Relaxed point defects in MgHf2SrS6 (C2/m)

Each is one defect in a periodic cell, named by the atoms that it adds and removes. Nearby atoms may have rearranged, and its site needn't be the most stable one. Unless it was free, the lattice is the bulk crystal's, which may come from another functional.

One S vacancy (Hf12Mg6S35Sr6), relaxed in r2SCAN:
59
Lattice="0 11.045 0 -9.6292 -5.5225 0.0969 -4.4154 -11.045 14.1442" pbc="T T T"
Hf -3.196 3.661 0.046
Mg -0.011 5.522 0.036
Hf -3.196 7.384 0.046
Hf -6.425 -1.84 0.115
Mg -3.202 0 0.055
Hf -6.425 1.84 0.115
S -5.32 -3.66 1.502
S -8.536 -1.97 1.547
S -2.095 -1.861 1.462
S -2.095 1.861 1.462
S -8.536 1.97 1.547
S -5.32 3.66 1.502
S -2.171 5.522 1.473
S -5.43 0 1.553
Sr -10.624 -5.522 3.562
Sr -7.572 0 3.607
Sr -4.275 5.522 3.572
S -3.178 0 5.588
S -9.718 -7.406 5.709
S -6.421 -5.522 5.652
S -9.718 -3.639 5.709
S -3.309 -3.647 5.659
S -6.526 -1.875 5.686
S -9.65 0 5.708
S -6.526 1.875 5.686
S -3.309 3.647 5.659
Hf -11.821 -7.354 7.143
Mg -8.615 -5.522 7.125
Hf -11.821 -3.691 7.143
Hf -5.408 -3.68 7.097
Hf -8.619 -1.835 7.143
Mg -5.401 0 7.08
Hf -8.619 1.835 7.143
Hf -5.408 3.68 7.097
Mg -11.835 -11.045 7.184
S -7.506 -7.401 8.544
S -4.407 -5.522 8.547
S -7.506 -3.644 8.544
S -4.29 -1.871 8.497
S -4.29 1.871 8.497
S -10.718 -9.158 8.582
S -10.809 -5.522 8.595
S -10.718 -1.887 8.582
S -7.607 0 8.582
Sr -6.556 -5.522 10.64
Sr -9.748 -11.045 10.686
Sr -12.931 -5.522 10.689
S -5.448 0 12.642
S -5.557 -7.413 12.725
S -5.557 -3.632 12.725
S -11.883 -11.045 12.825
S -8.764 -9.175 12.791
S -8.64 -5.522 12.757
S -8.764 -1.87 12.791
S -11.948 -7.358 12.86
S -11.948 -3.687 12.86
Hf -4.449 -9.209 14.075
Hf -4.449 -1.836 14.075
Mg -10.745 -5.522 14.182
